Relaxed structures from a DFT study of a Si dangling bond (backed by two C and one N) near the interface of nitrided SiO2 on 4H-SiC(11-20)

They can include metastable forms and reference structures, such as a clean host or a free molecule. Learned potentials proposed many of the starting structures, and made any amorphous part.

A reaction's end (C68H6N12O60Si107), relaxed in HSE06:
253
Lattice="10.6618 0 0 0 10.0772 0 0.2082 1.0451 27.3764" pbc="T T T"
Si 2.659 0.164 0.628
C 2.764 2.123 0.608
Si 8.033 0.401 0.74
Si 0.997 2.874 0.695
Si 9.972 5.399 0.713
Si 6.222 7.8 0.742
C 6.325 9.676 0.724
Si 6.289 2.847 0.818
Si 4.613 5.274 0.809
Si 0.962 7.845 0.805
N 7.875 2.148 0.941
N 0.893 4.639 0.879
N 6.234 4.596 0.932
N 4.65 7.024 0.94
N 10.043 7.142 0.945
N 1.031 9.605 0.884
C 8.958 4.664 2.147
Si 0.1 0.236 2.199
Si 5.401 0.252 2.223
C 0.066 2.124 2.169
Si 3.613 2.735 2.233
Si 8.936 2.773 2.203
C 3.604 4.633 2.246
Si 1.84 5.268 2.228
Si 7.188 5.278 2.226
C 1.903 7.148 2.246
C 7.232 7.165 2.181
Si 3.673 7.743 2.235
Si 9.005 7.798 2.211
C 3.644 9.649 2.15
C 8.986 9.7 2.17
C 5.374 2.135 2.275
Si 2.742 0.211 3.73
Si 8.092 0.245 3.749
Si 0.941 2.747 3.749
Si 9.844 5.279 3.746
C 6.311 9.683 3.748
C 2.715 2.11 3.75
C 8.087 2.146 3.772
Si 6.296 2.76 3.786
C 0.957 4.64 3.77
C 6.307 4.653 3.781
Si 4.518 5.268 3.783
C 4.544 7.168 3.789
C 9.855 7.18 3.774
Si 0.981 7.788 3.775
Si 6.323 7.791 3.754
C 0.961 9.68 3.762
Si 0.081 0.234 5.3
Si 5.416 0.233 5.287
C 0.07 2.127 5.295
C 5.402 2.127 5.305
Si 3.621 2.743 5.292
Si 8.961 2.756 5.307
C 3.626 4.633 5.307
C 8.961 4.645 5.289
Si 1.85 5.267 5.302
Si 7.187 5.277 5.308
C 1.866 7.164 5.305
C 7.2 7.171 5.293
Si 3.643 7.79 5.307
Si 8.973 7.795 5.304
C 3.637 9.679 5.279
C 8.967 9.683 5.29
C 2.735 2.126 6.832
C 8.067 2.131 6.84
Si 0.961 2.75 6.831
Si 6.29 2.754 6.835
C 0.962 4.639 6.835
C 6.295 4.643 6.839
Si 4.518 5.27 6.838
Si 9.852 5.274 6.829
C 4.527 7.166 6.841
C 9.86 7.168 6.834
Si 0.973 7.79 6.833
Si 6.302 7.792 6.825
C 0.968 9.679 6.839
C 6.299 9.68 6.823
Si 2.743 10.31 6.824
Si 8.075 10.314 6.828
C 0.069 2.126 8.366
C 5.398 2.13 8.362
Si 3.623 2.752 8.371
Si 8.956 2.751 8.375
C 3.626 4.641 8.368
C 8.959 4.64 8.364
Si 1.851 5.271 8.367
Si 7.186 5.275 8.367
C 1.862 7.165 8.361
C 7.194 7.168 8.354
Si 3.636 7.792 8.372
Si 8.968 7.791 8.363
C 3.631 9.681 8.364
C 8.965 9.68 8.364
Si 0.078 10.31 8.378
Si 5.407 10.314 8.354
C 2.729 2.127 9.913
C 8.06 2.128 9.911
Si 0.95 2.746 9.905
Si 6.284 2.756 9.892
C 0.957 4.635 9.898
C 6.292 4.644 9.899
Si 4.519 5.274 9.898
Si 9.844 5.267 9.902
C 4.532 7.17 9.906
C 9.862 7.162 9.891
Si 0.976 7.787 9.892
Si 6.308 7.794 9.885
C 0.967 9.677 9.925
C 6.299 9.681 9.88
Si 2.742 10.309 9.908
Si 8.075 10.312 9.9
C 5.398 2.14 11.418
C 10.719 2.12 11.436
C 3.637 4.649 11.43
C 8.941 4.632 11.443
Si 1.852 5.26 11.426
Si 7.17 5.278 11.435
C 1.872 7.167 11.41
C 7.2 7.174 11.41
Si 3.651 7.791 11.445
Si 8.985 7.792 11.421
C 8.96 9.684 11.438
Si 5.417 10.316 11.407
Si 8.936 2.738 11.46
Si 3.609 2.757 11.452
C 3.631 9.688 11.45
Si 10.735 10.301 11.474
Si 9.861 5.276 12.95
C 9.911 7.162 12.947
C 6.313 9.684 12.941
C 2.679 2.136 13.025
C 8.034 2.118 13.033
Si 0.904 2.712 13
Si 6.265 2.763 12.971
C 0.946 4.616 12.967
C 6.282 4.653 13.008
Si 4.497 5.282 12.987
C 4.575 7.164 13.007
Si 1.016 7.781 12.962
Si 6.34 7.789 12.964
Si 2.722 10.329 12.992
Si 8.09 10.291 13.003
C 0.968 9.67 13.071
N 5.233 2.133 14.241
N 2.034 7.096 14.222
N 10.588 1.996 14.309
N 3.504 4.618 14.294
N 7.346 7.13 14.257
N 9.03 9.57 14.336
Si 3.654 2.867 14.45
Si 1.896 5.365 14.395
Si 8.956 7.808 14.42
Si 5.358 10.449 14.352
Si 9.009 2.759 14.523
C 9.015 4.662 14.534
Si 7.26 5.375 14.452
Si 3.606 7.814 14.464
C 3.664 9.679 14.466
Si 10.615 10.324 14.555
H 3.158 10.036 15.371
O 6.35 10.099 15.564
O 0.931 5.155 15.711
O 9.659 7.104 15.73
H 8.434 2.266 15.792
O 6.476 4.934 15.795
Si 9.994 5.497 15.902
O 4.188 7.314 15.893
O 3.142 2.519 15.971
O 0.457 9.91 16.077
O 4.161 4.667 17.102
Si 6.393 9.996 17.143
Si 5.74 5.037 17.209
Si 3.336 3.311 17.387
O 9.55 5.057 17.395
Si 4.636 7.58 17.417
O 5.137 9.103 17.608
O 7.768 9.308 17.564
O 6.418 1.394 17.744
Si 0.542 9.969 17.711
O 5.833 6.547 17.758
O 0.419 1.433 18.142
O 1.912 3.567 18.074
O 6.405 3.979 18.223
O 1.953 9.411 18.27
O 3.421 7.317 18.444
O 4.221 2.479 18.464
O 10.075 9.146 18.543
Si 5.823 2.545 18.677
Si 0.96 2.662 19.018
Si 9.878 5.02 18.974
Si 8.523 9.264 18.981
O 0.431 6.046 19.299
Si 2.747 8.481 19.334
O 10.33 3.537 19.426
O 7.898 8.004 19.768
O 8.63 5.483 19.907
O 8.245 10.569 19.903
O 3.954 9.272 20.053
O 6.274 2.3 20.187
O 1.817 2.182 20.296
O 1.794 7.881 20.498
Si 0.653 6.775 20.73
Si 8.437 6.862 20.757
Si 7.193 1.191 20.92
O 9.901 7.405 21.217
O 6.144 10.137 21.444
Si 4.565 9.752 21.462
O 3.734 1 21.82
Si 2.362 1.825 21.759
O 1 5.68 21.873
O 8.063 1.98 22.03
O 7.468 6.648 22.022
O 1.177 0.986 22.486
O 4.314 8.564 22.527
O 2.713 3.135 22.645
O 9.698 4.07 22.728
O 7.006 4.242 22.871
Si 8.293 3.26 22.996
Si 0.196 5.144 23.176
Si 6.848 5.805 23.274
O 5.306 6.292 23.551
Si 4.92 7.863 23.843
O 10.212 6.36 23.993
O 6.372 8.492 24.092
Si 0.993 10.877 24.08
Si 2.36 3.395 24.2
O 1.307 4.599 24.207
O 10.096 10.761 24.418
O 8.37 2.687 24.504
O 7.716 5.965 24.646
O 1.867 9.625 24.566
O 1.611 2.102 24.817
O 8.877 8.249 25.024
O 3.629 3.71 25.13
Si 9.113 6.656 25.118
O 3.967 8.226 25.114
O 7.514 10.465 25.07
Si 8.825 1.304 25.182
Si 7.414 8.882 25.227
H 9.475 4.018 25.525
H 10.19 4.186 25.578
Si 2.834 9.186 25.78
O 9.53 6.213 26.617
O 3.397 10.492 26.631
Si 4.074 3.98 26.655
O 6.927 8.349 26.663
O 9.145 1.348 26.761
H 0.514 3.546 26.841
O 1.898 8.375 26.82
O 5.625 3.466 26.866
O 4.142 5.607 26.875
H 5.992 11.065 27.212

A reaction's end (C68H6N12O60Si107), relaxed in HSE06:
253
Lattice="10.6618 0 0 0 10.0772 0 0.2082 1.0451 27.3764" pbc="T T T"
Si 2.638 0.18 0.629
C 2.726 2.137 0.591
Si 8.018 0.405 0.746
Si 0.954 2.884 0.663
Si 9.961 5.388 0.696
Si 6.208 7.815 0.728
C 6.308 9.689 0.72
Si 6.263 2.854 0.803
Si 4.596 5.288 0.806
Si 0.951 7.845 0.793
N 7.848 2.152 0.932
N 0.882 4.645 0.876
N 6.214 4.604 0.92
N 4.638 7.037 0.933
N 10.026 7.136 0.918
N 1.014 9.607 0.877
C 8.94 4.668 2.135
C 3.625 9.66 2.148
Si 0.08 0.239 2.191
Si 5.381 0.263 2.217
C 0.042 2.128 2.151
Si 3.585 2.746 2.222
Si 8.912 2.777 2.192
C 3.587 4.642 2.241
Si 1.824 5.274 2.223
Si 7.17 5.284 2.215
C 1.885 7.154 2.24
C 7.216 7.17 2.167
Si 3.656 7.753 2.228
Si 8.991 7.797 2.195
C 8.968 9.7 2.171
C 5.348 2.145 2.263
Si 2.724 0.218 3.726
Si 8.074 0.247 3.745
C 2.695 2.117 3.742
Si 0.92 2.751 3.736
Si 9.827 5.282 3.736
Si 6.307 7.797 3.744
C 6.292 9.69 3.741
C 8.066 2.15 3.763
Si 6.275 2.766 3.776
C 0.938 4.644 3.762
C 6.29 4.66 3.772
Si 4.501 5.275 3.777
C 4.527 7.175 3.782
C 9.839 7.183 3.761
Si 0.964 7.793 3.768
C 0.944 9.686 3.756
Si 0.064 0.238 5.294
Si 5.398 0.238 5.281
C 0.052 2.131 5.286
C 5.383 2.132 5.297
Si 3.602 2.749 5.285
Si 8.942 2.76 5.298
C 3.608 4.639 5.301
C 8.943 4.65 5.281
Si 1.832 5.272 5.295
Si 7.17 5.282 5.3
C 1.849 7.169 5.298
C 7.183 7.176 5.284
Si 3.626 7.795 5.301
Si 8.956 7.799 5.294
C 3.619 9.684 5.275
C 8.95 9.687 5.286
C 2.718 2.13 6.827
C 8.05 2.135 6.833
Si 0.943 2.754 6.823
Si 6.273 2.759 6.829
C 0.945 4.643 6.829
C 6.278 4.648 6.832
Si 4.501 5.274 6.832
Si 9.835 5.278 6.821
C 4.511 7.17 6.835
C 9.843 7.172 6.826
Si 0.956 7.794 6.827
Si 6.286 7.797 6.818
C 0.951 9.683 6.833
C 6.282 9.685 6.818
Si 2.726 10.315 6.82
Si 8.058 10.318 6.823
C 7.177 7.171 8.348
C 5.382 2.134 8.356
C 10.715 2.129 8.36
Si 3.607 2.755 8.367
Si 8.94 2.755 8.369
C 3.61 4.644 8.364
C 8.942 4.644 8.357
Si 1.835 5.275 8.361
Si 7.169 5.279 8.361
C 1.846 7.169 8.355
Si 3.62 7.795 8.367
Si 8.952 7.794 8.356
C 3.614 9.685 8.361
C 8.949 9.683 8.36
Si 5.391 10.317 8.351
Si 10.724 10.314 8.374
C 2.714 2.13 9.911
C 8.045 2.131 9.906
Si 0.935 2.749 9.9
Si 6.269 2.759 9.887
C 0.942 4.638 9.893
C 6.277 4.647 9.894
Si 4.503 5.277 9.894
Si 9.828 5.27 9.895
C 4.516 7.174 9.901
C 9.846 7.166 9.884
Si 0.961 7.79 9.887
Si 6.292 7.797 9.88
C 0.952 9.68 9.921
C 6.283 9.684 9.878
Si 2.727 10.312 9.906
Si 8.059 10.315 9.896
C 5.383 2.142 11.415
C 10.705 2.123 11.433
C 8.926 4.635 11.436
C 3.622 4.651 11.427
Si 1.837 5.262 11.421
Si 7.154 5.281 11.43
C 1.857 7.169 11.405
C 7.184 7.177 11.406
Si 3.636 7.794 11.442
Si 8.97 7.794 11.416
C 3.616 9.691 11.449
C 8.945 9.686 11.435
Si 5.402 10.319 11.408
Si 8.922 2.74 11.455
Si 3.595 2.759 11.451
Si 10.721 10.303 11.472
Si 9.847 5.278 12.943
C 9.896 7.164 12.941
C 6.3 9.687 12.944
C 2.667 2.138 13.029
C 8.021 2.12 13.029
Si 0.891 2.713 12.999
Si 6.252 2.764 12.968
C 0.932 4.618 12.962
C 6.268 4.655 13.005
Si 4.483 5.283 12.985
C 4.56 7.166 13.005
Si 1.002 7.783 12.958
Si 6.326 7.791 12.961
Si 2.709 10.331 12.993
Si 8.077 10.293 13
C 0.955 9.671 13.071
N 5.223 2.135 14.24
N 2.02 7.098 14.218
N 10.574 1.996 14.308
N 3.491 4.619 14.294
N 7.332 7.131 14.253
N 9.016 9.571 14.335
Si 1.883 5.366 14.391
Si 7.245 5.376 14.448
Si 8.942 7.809 14.415
Si 5.349 10.45 14.359
Si 8.995 2.761 14.519
Si 3.644 2.868 14.455
C 9 4.663 14.525
Si 3.591 7.816 14.463
C 3.652 9.681 14.467
Si 10.601 10.324 14.558
H 3.144 10.036 15.371
O 6.335 10.107 15.581
O 0.917 5.155 15.706
O 9.646 7.105 15.724
H 8.418 2.271 15.788
O 6.465 4.936 15.793
Si 9.98 5.497 15.891
O 4.169 7.317 15.895
O 3.148 2.521 15.984
O 0.438 9.903 16.082
O 4.154 4.672 17.107
Si 5.733 5.044 17.209
Si 6.369 10.003 17.162
Si 3.332 3.316 17.401
O 9.529 5.053 17.379
Si 4.619 7.583 17.419
O 5.108 9.109 17.615
O 7.737 9.317 17.606
Si 0.524 9.96 17.718
O 6.393 1.399 17.768
O 5.825 6.557 17.752
O 0.416 1.428 18.139
O 1.902 3.566 18.076
O 6.402 3.99 18.225
O 1.927 9.39 18.285
O 3.41 7.307 18.45
O 4.215 2.503 18.496
O 10.051 9.152 18.557
Si 5.821 2.562 18.7
Si 0.941 2.663 19.013
Si 9.851 5.013 18.958
Si 8.505 9.278 19.017
O 0.412 6.028 19.289
Si 2.727 8.46 19.347
O 10.3 3.529 19.406
O 7.883 8.021 19.814
O 8.598 5.487 19.875
O 8.252 10.587 19.946
O 3.925 9.251 20.078
O 6.299 2.332 20.207
O 1.783 2.193 20.304
O 1.782 7.843 20.509
Si 0.638 6.737 20.728
Si 8.419 6.843 20.763
Si 7.185 1.203 20.954
O 9.89 7.366 21.227
O 6.126 10.142 21.428
Si 4.549 9.765 21.47
O 3.734 1.031 21.796
Si 2.35 1.838 21.758
O 0.985 5.631 21.863
O 7.457 6.587 22.025
O 8.009 1.955 22.128
O 1.191 0.97 22.496
O 2.687 3.148 22.65
O 9.623 4.103 22.639
O 4.317 8.609 22.571
O 6.963 4.209 22.979
Si 8.281 3.261 23.051
Si 10.805 5.111 23.149
Si 6.837 5.794 23.308
H 2.449 6.964 23.427
O 5.314 6.328 23.584
Si 4.964 7.908 23.869
O 10.188 6.338 23.974
H 2.564 6.584 24.055
O 6.435 8.526 24.058
Si 1.046 10.832 24.091
Si 2.319 3.375 24.207
O 1.146 4.464 24.223
O 1.931 9.577 24.548
O 10.16 10.727 24.468
O 8.571 2.768 24.571
O 7.708 5.981 24.671
O 1.694 2.032 24.843
O 7.585 10.508 25.039
O 3.575 3.786 25.118
Si 9.117 6.646 25.122
O 8.911 8.245 25.067
Si 8.908 1.33 25.212
O 4.085 8.3 25.185
Si 7.457 8.921 25.215
Si 2.881 9.198 25.799
Si 4.039 4.005 26.646
O 9.559 6.122 26.59
O 6.923 8.4 26.641
O 3.4 10.52 26.642
O 9.173 1.336 26.798
H 0.427 3.623 26.8
O 1.921 8.386 26.82
O 5.589 3.482 26.852
O 4.115 5.63 26.875
H 5.978 11.081 27.206
